Relaxed structures from a DFT study of atomic H adsorbed on bare tetragonal SrTiO3(001), TiO2-ended

They can include metastable forms and reference structures, such as a clean host or a free molecule. Learned potentials proposed many of the starting structures, and made any amorphous part.

A slab (HO64Sr16Ti24, net moment 1 μB), relaxed in r2SCAN+rVV10 with the first 40 atoms held:
105
Lattice="11.0046 0 0 0 11.0046 0 0 0 25" pbc="T T F"
O 1.368 1.44 5.019
O 4.113 1.425 5.011
O 6.871 1.44 5.019
O 9.615 1.425 5.011
O 1.376 4.192 5.007
O 4.133 4.176 5
O 6.878 4.192 5.007
O 9.636 4.176 5
O 1.368 6.943 5.019
O 4.113 6.928 5.011
O 6.871 6.943 5.019
O 9.615 6.928 5.011
O 1.376 9.694 5.007
O 4.133 9.679 5
O 6.878 9.694 5.007
O 9.636 9.679 5
Ti 2.747 2.672 5.094
Ti 8.249 2.672 5.094
Ti 5.495 5.42 5.092
Ti 10.997 5.42 5.092
Ti 2.747 8.175 5.094
Ti 8.249 8.175 5.094
Ti 5.495 10.922 5.092
Ti 10.997 10.922 5.092
Sr -0.001 2.709 6.84
Sr 5.502 2.709 6.84
Sr 2.739 5.46 6.839
Sr 8.241 5.46 6.839
Sr -0.001 8.211 6.84
Sr 5.502 8.211 6.84
Sr 2.739 10.963 6.839
Sr 8.241 10.963 6.839
O 5.492 0.015 6.94
O 10.994 0.015 6.94
O 2.755 2.787 6.94
O 8.258 2.787 6.94
O 5.492 5.518 6.94
O 10.994 5.518 6.94
O 2.755 8.29 6.94
O 8.258 8.29 6.94
O 1.47 1.319 8.941
O 6.963 1.312 8.903
O 4.221 1.487 8.899
O 9.723 1.488 8.902
Ti 2.743 2.72 8.889
Ti 8.246 2.718 8.881
O 1.293 4.06 8.918
O 6.792 4.06 8.905
O 4.036 4.239 8.88
O 9.539 4.236 8.913
Ti 5.476 5.463 8.887
Ti 10.983 5.467 8.883
O 1.465 6.81 8.897
O 6.959 6.807 8.937
O 4.221 6.987 8.919
O 9.719 6.987 8.9
Ti 2.739 8.221 8.883
Ti 8.242 8.217 8.884
O 1.291 9.566 8.904
O 6.791 9.562 8.906
O 4.036 9.738 8.912
O 9.537 9.741 8.905
Ti 5.48 10.967 8.88
Ti 10.978 10.964 8.883
O 5.504 0.008 10.861
Sr 8.218 0.01 10.906
Sr 5.507 2.724 10.858
O 2.855 2.817 10.892
O 8.259 2.756 10.862
Sr 10.964 2.754 10.908
O 5.449 5.416 10.898
O 0.007 5.512 10.858
Sr 2.713 5.52 10.888
Sr 8.246 5.488 10.918
Sr 10.992 8.241 10.906
O 2.755 8.258 10.86
Sr 5.477 8.275 10.905
O 8.277 8.273 10.861
Sr 2.731 10.984 10.914
O 10.993 10.995 10.861
Ti 10.933 0.003 12.684
O 1.396 1.385 12.749
Ti 2.637 2.718 12.713
Ti 8.186 2.747 12.7
Ti 10.931 5.514 12.695
Ti 5.542 5.625 12.717
Ti 2.666 8.261 12.696
Ti 8.249 8.321 12.682
Ti 5.431 11 12.698
O 9.663 1.343 12.793
O 4.168 1.362 12.822
O 6.912 1.378 12.79
O 6.923 4.114 12.822
O 9.708 4.101 12.781
O 1.494 4.153 12.78
O 4.127 6.787 12.783
O 9.639 6.849 12.783
O 1.391 6.901 12.78
O 6.886 6.873 12.755
O 1.428 9.645 12.786
O 4.19 9.594 12.782
O 6.936 9.619 12.787
O 9.678 9.594 12.795
O 4.289 3.987 13.236
H 4.937 3.33 13.535

A slab (HO64Sr16Ti24, net moment 1 μB), relaxed in r2SCAN+rVV10 with the first 40 atoms held:
105
Lattice="11.0046 0 0 0 11.0046 0 0 0 25" pbc="T T F"
O 1.368 1.44 5.019
O 4.113 1.425 5.011
O 6.871 1.44 5.019
O 9.615 1.425 5.011
O 1.376 4.192 5.007
O 4.133 4.176 5
O 6.878 4.192 5.007
O 9.636 4.176 5
O 1.368 6.943 5.019
O 4.113 6.928 5.011
O 6.871 6.943 5.019
O 9.615 6.928 5.011
O 1.376 9.694 5.007
O 4.133 9.679 5
O 6.878 9.694 5.007
O 9.636 9.679 5
Ti 2.747 2.672 5.094
Ti 8.249 2.672 5.094
Ti 5.495 5.42 5.092
Ti 10.997 5.42 5.092
Ti 2.747 8.175 5.094
Ti 8.249 8.175 5.094
Ti 5.495 10.922 5.092
Ti 10.997 10.922 5.092
Sr -0.001 2.709 6.84
Sr 5.502 2.709 6.84
Sr 2.739 5.46 6.839
Sr 8.241 5.46 6.839
Sr -0.001 8.211 6.84
Sr 5.502 8.211 6.84
Sr 2.739 10.963 6.839
Sr 8.241 10.963 6.839
O 5.492 0.015 6.94
O 10.994 0.015 6.94
O 2.755 2.787 6.94
O 8.258 2.787 6.94
O 5.492 5.518 6.94
O 10.994 5.518 6.94
O 2.755 8.29 6.94
O 8.258 8.29 6.94
O 1.454 1.318 8.856
O 6.955 1.316 8.886
O 4.207 1.491 8.92
O 9.712 1.49 8.901
Ti 2.748 2.701 8.887
Ti 8.253 2.703 8.88
O 1.286 4.068 8.905
O 6.787 4.065 8.906
O 9.537 4.236 8.927
Ti 5.496 5.457 8.884
Ti 11.001 5.461 8.88
O 1.453 6.819 8.887
O 6.958 6.816 8.875
O 4.209 6.989 8.903
O 9.714 6.992 8.904
Ti 2.754 8.206 8.884
Ti 8.25 8.202 8.884
O 1.285 9.573 8.918
O 6.791 9.571 8.904
O 4.032 9.742 8.921
Ti 5.499 10.959 8.883
Ti 11.002 10.962 8.889
O 4.028 4.234 8.961
O 9.544 9.748 8.964
O 5.508 0.031 10.86
O 0.066 0.125 10.891
O 2.64 2.698 10.896
Sr 5.528 2.724 10.904
O 8.236 2.751 10.862
Sr 10.981 2.755 10.86
O 0.008 5.53 10.863
Sr 2.739 5.497 10.916
Sr 8.265 5.467 10.905
O 5.527 5.554 10.86
Sr 0.006 8.211 10.907
Sr 5.491 8.24 10.908
O 8.212 8.238 10.861
O 2.731 8.26 10.858
Sr 2.769 10.967 10.889
Sr 8.233 10.985 10.913
Ti 8.241 2.683 12.7
Ti 2.866 2.795 12.712
O 4.115 4.142 12.735
Ti 10.999 5.443 12.699
Ti 5.567 5.504 12.682
Ti 2.755 8.184 12.696
Ti 8.248 8.184 12.684
O 9.631 9.656 12.73
Ti 5.507 10.927 12.695
Ti 10.966 10.897 12.709
O 4.024 1.384 12.784
O 6.832 1.45 12.799
O 9.604 1.423 12.822
O 1.357 4.183 12.823
O 6.861 4.196 12.787
O 9.626 4.167 12.776
O 4.085 6.895 12.781
O 6.831 6.938 12.816
O 9.585 6.919 12.79
O 1.337 6.967 12.798
O 4.141 9.652 12.763
O 6.885 9.693 12.785
O 1.393 9.759 12.783
O 1.224 1.55 13.237
H 0.568 2.196 13.541
